Relaxed structures from a DFT study of interstitial Cu at the perfect screw dislocation in Ge (Fd-3m)

They can include metastable forms and reference structures, such as a clean host or a free molecule. Learned potentials proposed many of the starting structures, and made any amorphous part.

The defect in the dipole's cell (CuGe576, charge +1), relaxed in r2SCAN:
577
Lattice="21.2816 -19.7002 2.0054 20.7081 19.7002 -2.014 0 0 16.0607" pbc="T T T"
Ge 30.173 10.254 -1.002
Ge 27.839 9.483 -0.772
Ge 13.867 6.905 -0.663
Ge 13.872 9.364 -0.731
Ge 25.523 6.196 -0.559
Ge 16.189 10.205 -0.586
Ge 23.176 10.286 -0.566
Ge 16.191 12.666 -0.552
Ge 25.489 13.59 -0.606
Ge 18.555 6.139 -0.49
Ge 20.868 6.983 -0.478
Ge 20.859 9.443 -0.524
Ge 23.168 12.748 -0.514
Ge 18.505 13.507 -0.474
Ge 18.587 3.681 -0.342
Ge 18.48 15.965 -0.337
Ge 20.785 16.823 -0.313
Ge 20.719 19.278 -0.052
Ge 14.19 -0.474 0.049
Ge 16.447 0.38 -0.032
Ge 40.811 0.406 0.01
Ge 5.84 0.471 0.086
Ge 30.061 0.551 0.09
Ge 25.742 -3.667 0.404
Ge 14.115 -2.937 0.374
Ge 5.716 2.92 0.374
Ge 36.07 3.62 0.405
Ge 28.061 -2.823 0.543
Ge 33.752 2.748 0.535
Ge 8.048 3.67 0.629
Ge 11.826 -6.294 0.748
Ge 11.836 -3.875 0.668
Ge 8.046 6.15 0.731
Ge 30.454 -6.973 0.861
Ge 31.352 6.972 0.88
Ge 10.359 9.42 1.005
Ge 31.359 9.434 0.953
Ge 9.473 -6.985 1.085
Ge 10.361 6.952 1.088
Ge 32.767 -6.175 1.215
Ge 29 6.273 1.211
Ge 12.694 10.196 1.228
Ge 32.784 -3.683 1.284
Ge 28.983 3.847 1.281
Ge 26.677 10.291 1.286
Ge 26.675 12.759 1.348
Ge 7.065 -2.775 1.439
Ge 12.754 2.799 1.403
Ge 15.051 6.108 1.394
Ge 17.364 9.401 1.438
Ge 24.351 9.473 1.423
Ge 15.014 13.483 1.441
Ge 15.071 3.646 1.549
Ge 22.042 6.169 1.538
Ge 17.371 6.942 1.49
Ge 24.356 7.013 1.459
Ge 19.68 10.243 1.483
Ge 19.672 12.702 1.528
Ge 21.985 13.546 1.518
Ge 4.751 -3.642 1.563
Ge 35.115 -2.941 1.585
Ge 26.705 2.92 1.593
Ge 10.755 -0.567 1.674
Cu 31.422 -0.599 1.72
Ge 19.76 2.857 1.701
Ge 22.066 3.709 1.678
Ge 21.952 16.003 1.663
Ge 34.964 -0.497 1.902
Ge 26.647 0.459 1.928
Ge 17.54 -0.453 2.036
Ge 24.384 -0.399 1.999
Ge 2.293 0.44 1.99
Ge 12.972 0.37 1.963
Ge 19.84 0.404 1.983
Ge 37.293 0.381 1.992
Ge 6.976 -0.34 2.116
Ge 20.041 -16.839 2.278
Ge 22.348 -15.984 2.299
Ge 22.234 -3.7 2.303
Ge 17.594 -2.91 2.278
Ge 24.54 -2.847 2.347
Ge 22.322 -13.525 2.434
Ge 19.952 -7.002 2.439
Ge 22.267 -6.158 2.448
Ge 15.286 -3.755 2.383
Ge 37.256 2.828 2.361
Ge 4.546 3.741 2.388
Ge 17.655 -12.767 2.478
Ge 24.637 -12.684 2.51
Ge 17.646 -10.305 2.529
Ge 24.634 -10.223 2.543
Ge 19.965 -9.462 2.484
Ge 15.301 -6.212 2.524
Ge 15.333 -13.609 2.571
Ge 26.953 -6.917 2.616
Ge 10.626 -2.892 2.615
Ge 12.986 -9.496 2.737
Ge 26.952 -9.378 2.682
Ge 12.988 -7.045 2.742
Ge 29.303 -3.636 2.671
Ge 32.556 3.644 2.67
Ge 29.292 -6.117 2.804
Ge 9.201 3.007 2.762
Ge 32.545 6.116 2.808
Ge 9.104 0.597 3.048
Ge 30.176 10.266 3.019
Ge 33.981 -7.048 3.22
Ge 8.3 -6.129 3.164
Ge 30.036 0.64 3.234
Ge 30.197 3.049 3.218
Ge 11.55 6.114 3.166
Ge 8.316 -3.655 3.284
Ge 31.597 -2.778 3.285
Ge 11.553 3.643 3.313
Ge 27.845 7.017 3.284
Ge 13.865 9.4 3.287
Ge 27.846 9.479 3.271
Ge 13.873 6.933 3.358
Ge 16.191 10.214 3.428
Ge 23.173 10.278 3.446
Ge 25.484 13.578 3.396
Ge 18.547 6.131 3.523
Ge 25.523 6.202 3.463
Ge 20.863 6.976 3.533
Ge 20.855 9.436 3.488
Ge 16.184 12.673 3.46
Ge 23.166 12.738 3.497
Ge 18.498 13.516 3.542
Ge 36.289 -3.758 3.59
Ge 3.547 -2.837 3.632
Ge 16.264 2.818 3.616
Ge 25.538 3.745 3.596
Ge 38.595 -2.911 3.693
Ge 23.234 2.892 3.709
Ge 18.576 3.671 3.668
Ge 18.476 15.976 3.682
Ge 20.781 16.827 3.707
Ge 38.531 -0.454 3.941
Ge 27.904 -0.378 3.926
Ge 3.382 -0.393 3.985
Ge 21.003 -0.422 4.021
Ge 16.309 0.372 3.989
Ge 23.285 0.438 3.991
Ge 33.976 0.397 4.049
Ge 40.835 0.404 3.991
Ge 20.698 19.281 3.988
Ge 13.99 -0.489 4.098
Ge 5.639 0.459 4.066
Ge 23.523 -16.807 4.278
Ge 18.864 -16.027 4.321
Ge 18.762 -3.732 4.303
Ge 21.067 -2.878 4.278
Ge 18.788 -6.19 4.44
Ge 25.732 -3.654 4.423
Ge 14.112 -2.938 4.388
Ge 5.714 2.922 4.391
Ge 36.077 3.656 4.436
Ge 18.833 -13.566 4.464
Ge 25.809 -13.502 4.52
Ge 21.15 -12.722 4.452
Ge 21.139 -10.261 4.494
Ge 23.458 -9.421 4.535
Ge 16.474 -7.029 4.518
Ge 23.447 -6.96 4.483
Ge 28.054 -2.809 4.547
Ge 31.763 -0.502 4.492
Ge 14.167 -12.786 4.629
Ge 16.48 -9.489 4.553
Ge 25.767 -6.118 4.58
Ge 11.779 -3.687 4.645
Ge 33.756 2.822 4.59
Ge 28.13 -12.685 4.693
Ge 14.164 -10.329 4.694
Ge 28.13 -10.227 4.706
Ge 11.781 -6.166 4.749
Ge 7.993 3.86 4.684
Ge 8.002 6.28 4.761
Ge 30.465 -6.976 4.879
Ge 31.358 6.954 4.888
Ge 30.459 -9.44 4.957
Ge 10.363 9.431 5.018
Ge 31.357 9.421 4.964
Ge 9.467 -6.967 5.111
Ge 10.356 6.969 5.094
Ge 32.814 -6.258 5.196
Ge 29.039 6.166 5.249
Ge 32.836 -3.821 5.255
Ge 12.69 10.22 5.262
Ge 26.659 10.314 5.298
Ge 7.075 -2.816 5.42
Ge 12.764 2.76 5.45
Ge 29.033 3.687 5.362
Ge 15.051 6.091 5.405
Ge 24.344 9.473 5.44
Ge 26.659 12.771 5.366
Ge 17.37 6.936 5.506
Ge 24.347 7.013 5.475
Ge 17.364 9.399 5.451
Ge 19.683 10.242 5.495
Ge 19.675 12.703 5.538
Ge 15.017 13.485 5.463
Ge 21.991 13.55 5.529
Ge 4.757 -3.662 5.564
Ge 35.122 -2.922 5.597
Ge 26.705 2.923 5.611
Ge 15.08 3.624 5.567
Ge 22.033 6.172 5.551
Ge 9.072 0.551 5.689
Ge 19.752 2.859 5.712
Ge 22.058 3.714 5.69
Ge 21.963 16.01 5.674
Ge 35.204 -0.465 5.949
Ge 26.792 0.476 5.936
Ge 17.535 -0.456 6.001
Ge 6.856 -0.388 5.98
Ge 24.485 -0.394 6.017
Ge 19.817 0.403 5.97
Ge 37.459 0.385 6.02
Ge 12.854 0.326 6.127
Ge 2.291 0.437 6.055
Ge 20.048 -16.843 6.287
Ge 22.355 -15.994 6.309
Ge 22.241 -3.692 6.322
Ge 17.586 -2.91 6.284
Ge 22.327 -13.534 6.447
Ge 15.281 -3.76 6.401
Ge 24.553 -2.84 6.375
Ge 37.285 2.828 6.368
Ge 4.543 3.739 6.4
Ge 17.662 -12.751 6.498
Ge 24.643 -12.693 6.525
Ge 17.652 -10.292 6.547
Ge 19.969 -9.453 6.503
Ge 19.958 -6.994 6.459
Ge 15.3 -6.218 6.53
Ge 22.273 -6.151 6.467
Ge 15.344 -13.586 6.601
Ge 24.631 -10.235 6.558
Ge 26.946 -6.957 6.626
Ge 9.202 2.874 6.63
Ge 12.98 -9.495 6.721
Ge 26.957 -9.422 6.691
Ge 12.978 -7.035 6.706
Ge 29.266 -3.677 6.682
Ge 32.512 3.642 6.723
Ge 29.271 -6.145 6.818
Ge 10.627 -3.02 6.778
Ge 32.527 6.118 6.836
Ge 30.173 10.254 7.029
Ge 31.759 -0.653 7.111
Ge 10.725 -0.611 7.062
Ge 8.278 -6.126 7.189
Ge 31.624 -3.065 7.222
Ge 11.529 6.11 7.172
Ge 33.975 -7.017 7.271
Ge 8.276 -3.656 7.332
Ge 11.513 3.636 7.295
Ge 27.831 7.036 7.257
Ge 13.87 9.368 7.29
Ge 27.838 9.486 7.258
Ge 30.201 2.876 7.378
Ge 13.866 6.907 7.362
Ge 16.189 10.206 7.441
Ge 25.488 13.59 7.423
Ge 18.554 6.139 7.54
Ge 25.52 6.198 7.472
Ge 20.858 9.444 7.506
Ge 23.175 10.287 7.464
Ge 16.19 12.666 7.475
Ge 23.167 12.748 7.516
Ge 36.287 -3.759 7.598
Ge 3.568 -2.841 7.637
Ge 16.281 2.828 7.643
Ge 25.531 3.74 7.617
Ge 20.868 6.984 7.552
Ge 18.504 13.507 7.556
Ge 38.591 -2.908 7.718
Ge 23.224 2.893 7.716
Ge 18.587 3.682 7.688
Ge 18.481 15.965 7.694
Ge 20.786 16.822 7.718
Ge 33.889 0.328 7.923
Ge 38.552 -0.457 8.008
Ge 3.519 -0.393 8.009
Ge 20.97 -0.423 8.015
Ge 27.844 -0.394 8.041
Ge 16.447 0.381 7.997
Ge 23.267 0.437 7.968
Ge 40.828 0.408 8.036
Ge 20.72 19.277 7.982
Ge 14.19 -0.473 8.079
Ge 5.838 0.471 8.116
Ge 23.517 -16.806 8.303
Ge 18.88 -16.017 8.332
Ge 18.753 -3.726 8.315
Ge 21.059 -2.876 8.29
Ge 30.052 0.56 8.342
Ge 25.744 -3.669 8.44
Ge 14.115 -2.937 8.404
Ge 5.715 2.919 8.404
Ge 36.081 3.631 8.437
Ge 18.844 -13.56 8.476
Ge 25.81 -13.503 8.545
Ge 21.157 -12.719 8.463
Ge 21.144 -10.261 8.507
Ge 23.46 -9.422 8.549
Ge 16.465 -7.029 8.536
Ge 23.448 -6.963 8.498
Ge 18.78 -6.186 8.454
Ge 14.151 -12.771 8.65
Ge 16.474 -9.488 8.571
Ge 25.768 -6.13 8.591
Ge 28.061 -2.823 8.585
Ge 33.767 2.765 8.568
Ge 14.147 -10.303 8.709
Ge 11.836 -3.874 8.699
Ge 8.047 3.668 8.659
Ge 28.123 -12.669 8.761
Ge 28.124 -10.216 8.753
Ge 11.827 -6.294 8.778
Ge 8.045 6.147 8.761
Ge 30.462 -6.981 8.896
Ge 31.351 6.975 8.913
Ge 30.461 -9.447 8.977
Ge 10.359 9.414 9.036
Ge 31.359 9.436 8.984
Ge 9.473 -6.985 9.115
Ge 10.36 6.948 9.118
Ge 32.785 -6.202 9.248
Ge 28.998 6.282 9.246
Ge 32.802 -3.734 9.34
Ge 28.987 3.862 9.324
Ge 12.699 10.178 9.26
Ge 26.676 10.293 9.317
Ge 12.753 2.8 9.433
Ge 15.049 6.112 9.422
Ge 26.674 12.761 9.378
Ge 7.064 -2.775 9.47
Ge 17.371 6.943 9.52
Ge 24.355 7.014 9.49
Ge 17.362 9.402 9.468
Ge 24.35 9.474 9.454
Ge 19.679 10.244 9.513
Ge 15.016 13.475 9.472
Ge 21.983 13.546 9.549
Ge 4.75 -3.641 9.594
Ge 35.121 -2.946 9.615
Ge 26.709 2.92 9.622
Ge 15.07 3.648 9.578
Ge 22.04 6.17 9.568
Ge 19.67 12.702 9.558
Ge 10.754 -0.566 9.704
Ge 19.759 2.858 9.733
Ge 22.065 3.71 9.71
Ge 21.951 16.003 9.695
Ge 35.038 -0.498 9.929
Ge 24.372 -0.399 10.029
Ge 2.294 0.439 10.023
Ge 12.971 0.371 9.994
Ge 19.835 0.405 10.016
Ge 37.339 0.378 10.023
Ge 26.63 0.457 9.955
Ge 17.536 -0.453 10.068
Ge 6.973 -0.34 10.147
Ge 20.046 -16.838 10.307
Ge 22.351 -15.983 10.329
Ge 22.232 -3.7 10.333
Ge 17.593 -2.91 10.309
Ge 15.286 -3.754 10.414
Ge 24.537 -2.846 10.377
Ge 37.267 2.827 10.389
Ge 4.545 3.739 10.419
Ge 22.323 -13.525 10.465
Ge 17.661 -12.762 10.509
Ge 24.637 -12.686 10.541
Ge 19.967 -9.46 10.515
Ge 19.953 -7.001 10.469
Ge 22.267 -6.158 10.479
Ge 15.34 -13.602 10.603
Ge 17.649 -10.301 10.56
Ge 24.633 -10.226 10.574
Ge 26.952 -6.927 10.647
Ge 15.301 -6.211 10.554
Ge 10.626 -2.892 10.645
Ge 26.95 -9.384 10.713
Ge 29.307 -3.661 10.711
Ge 32.551 3.648 10.697
Ge 12.986 -9.494 10.768
Ge 12.988 -7.044 10.773
Ge 29.29 -6.134 10.836
Ge 9.2 3.006 10.793
Ge 32.548 6.117 10.838
Ge 30.083 0.607 10.958
Ge 30.176 10.268 11.049
Ge 9.103 0.596 11.079
Ge 8.299 -6.129 11.194
Ge 30.201 3.014 11.245
Ge 11.549 6.113 11.198
Ge 33.99 -7.073 11.255
Ge 8.316 -3.654 11.314
Ge 31.629 -2.92 11.341
Ge 11.553 3.642 11.344
Ge 27.843 7.025 11.315
Ge 13.866 9.396 11.325
Ge 27.845 9.485 11.303
Ge 13.873 6.93 11.392
Ge 25.484 13.578 11.427
Ge 25.523 6.204 11.494
Ge 20.854 9.436 11.518
Ge 16.191 10.211 11.461
Ge 23.172 10.278 11.477
Ge 16.185 12.669 11.494
Ge 23.166 12.738 11.527
Ge 36.291 -3.767 11.62
Ge 16.262 2.82 11.646
Ge 25.54 3.746 11.622
Ge 18.546 6.132 11.553
Ge 20.862 6.977 11.564
Ge 18.498 13.514 11.575
Ge 38.595 -2.914 11.726
Ge 3.546 -2.838 11.663
Ge 23.235 2.894 11.74
Ge 18.575 3.672 11.7
Ge 18.474 15.974 11.716
Ge 20.779 16.826 11.74
Ge 27.968 -0.345 11.906
Ge 38.541 -0.458 11.983
Ge 3.38 -0.394 12.019
Ge 16.307 0.373 12.021
Ge 23.282 0.44 12.022
Ge 34.002 0.379 12.044
Ge 40.84 0.402 12.03
Ge 20.696 19.28 12.027
Ge 13.989 -0.488 12.13
Ge 21 -0.422 12.053
Ge 5.638 0.458 12.099
Ge 31.794 -0.59 12.205
Ge 23.523 -16.808 12.309
Ge 18.761 -3.731 12.333
Ge 21.067 -2.877 12.308
Ge 18.87 -16.024 12.351
Ge 25.74 -3.645 12.448
Ge 14.112 -2.937 12.419
Ge 5.713 2.921 12.422
Ge 18.837 -13.564 12.494
Ge 21.153 -12.72 12.483
Ge 21.141 -10.259 12.525
Ge 16.475 -7.028 12.549
Ge 23.45 -6.956 12.512
Ge 18.789 -6.189 12.47
Ge 36.079 3.65 12.462
Ge 25.807 -13.505 12.551
Ge 16.481 -9.487 12.584
Ge 23.46 -9.418 12.565
Ge 25.77 -6.112 12.606
Ge 28.058 -2.783 12.56
Ge 33.763 2.805 12.6
Ge 14.169 -12.783 12.659
Ge 28.128 -12.691 12.724
Ge 14.166 -10.328 12.725
Ge 28.127 -10.234 12.736
Ge 11.779 -3.686 12.675
Ge 7.992 3.858 12.716
Ge 11.782 -6.165 12.78
Ge 8.001 6.278 12.792
Ge 30.463 -6.993 12.912
Ge 31.358 6.956 12.915
Ge 30.456 -9.453 12.989
Ge 31.357 9.423 12.993
Ge 9.467 -6.965 13.142
Ge 10.356 6.966 13.127
Ge 10.363 9.427 13.051
Ge 32.82 -6.312 13.238
Ge 32.835 -3.896 13.299
Ge 29.041 6.163 13.272
Ge 12.691 10.211 13.307
Ge 26.659 10.315 13.331
Ge 29.039 3.686 13.365
Ge 15.051 6.09 13.439
Ge 26.658 12.771 13.398
Ge 7.075 -2.817 13.451
Ge 12.764 2.76 13.481
Ge 17.37 6.936 13.538
Ge 24.347 7.012 13.506
Ge 17.364 9.398 13.484
Ge 24.344 9.472 13.471
Ge 19.683 10.241 13.527
Ge 15.017 13.48 13.498
Ge 4.757 -3.662 13.595
Ge 35.107 -2.951 13.623
Ge 26.711 2.923 13.637
Ge 15.08 3.623 13.6
Ge 22.033 6.172 13.582
Ge 19.676 12.702 13.569
Ge 21.992 13.549 13.561
Ge 9.072 0.55 13.72
Ge 19.753 2.859 13.743
Ge 22.058 3.714 13.72
Ge 21.964 16.009 13.705
Ge 26.821 0.476 13.927
Ge 17.536 -0.455 14.033
Ge 35.171 -0.493 13.982
Ge 6.857 -0.389 14.011
Ge 24.505 -0.391 14.035
Ge 19.819 0.404 14.003
Ge 2.289 0.436 14.091
Ge 37.431 0.372 14.051
Ge 12.853 0.325 14.159
Ge 20.048 -16.844 14.319
Ge 22.354 -15.995 14.34
Ge 17.586 -2.91 14.314
Ge 15.282 -3.759 14.432
Ge 22.244 -3.69 14.351
Ge 24.555 -2.837 14.399
Ge 37.277 2.818 14.397
Ge 4.542 3.74 14.432
Ge 22.327 -13.535 14.478
Ge 17.662 -12.753 14.527
Ge 19.97 -9.453 14.533
Ge 19.959 -6.994 14.488
Ge 22.275 -6.149 14.496
Ge 15.344 -13.59 14.629
Ge 24.642 -12.694 14.556
Ge 17.652 -10.293 14.577
Ge 24.63 -10.235 14.588
Ge 15.301 -6.217 14.561
Ge 26.956 -9.422 14.72
Ge 12.979 -7.034 14.736
Ge 26.944 -6.957 14.653
Ge 29.257 -3.674 14.692
Ge 9.202 2.874 14.661
Ge 32.535 3.65 14.737
Ge 12.98 -9.494 14.751
Ge 29.267 -6.143 14.841
Ge 10.627 -3.02 14.808
Ge 31.707 -0.643 14.831
Ge 32.531 6.124 14.861
Ge 10.725 -0.611 15.094
Ge 8.278 -6.125 15.22
Ge 31.613 -3.044 15.21
Ge 11.529 6.109 15.205
Ge 33.976 -7.029 15.317
Ge 11.513 3.635 15.327
Ge 27.834 7.032 15.282
Ge 8.277 -3.656 15.363
Ge 30.223 2.91 15.382
Ge 36.281 -3.763 15.628
Ge 25.534 3.738 15.641
Ge 3.568 -2.841 15.668
Ge 16.282 2.826 15.673
Ge 23.227 2.892 15.745
Ge 38.584 -2.91 15.751
Ge 33.783 0.302 15.932
Ge 38.527 -0.457 16.044
Ge 3.522 -0.393 16.04
Ge 20.982 -0.422 16.043
Ge 23.284 0.436 15.992
Ge 27.838 -0.398 16.064
Ge 23.516 -16.806 16.335
Ge 18.755 -3.725 16.344
Ge 21.062 -2.876 16.32
Ge 18.873 -16.023 16.363
Ge 18.84 -13.565 16.506
Ge 21.154 -12.721 16.494
Ge 21.142 -10.263 16.538
Ge 23.448 -6.962 16.528
Ge 18.781 -6.185 16.484
Ge 25.81 -13.502 16.576
Ge 16.475 -9.487 16.6
Ge 23.46 -9.422 16.579
Ge 16.466 -7.028 16.566
Ge 25.768 -6.128 16.619
Ge 14.155 -12.769 16.677
Ge 14.148 -10.301 16.738
Ge 28.123 -12.667 16.791
Ge 28.123 -10.213 16.783
Ge 30.46 -9.442 17.007
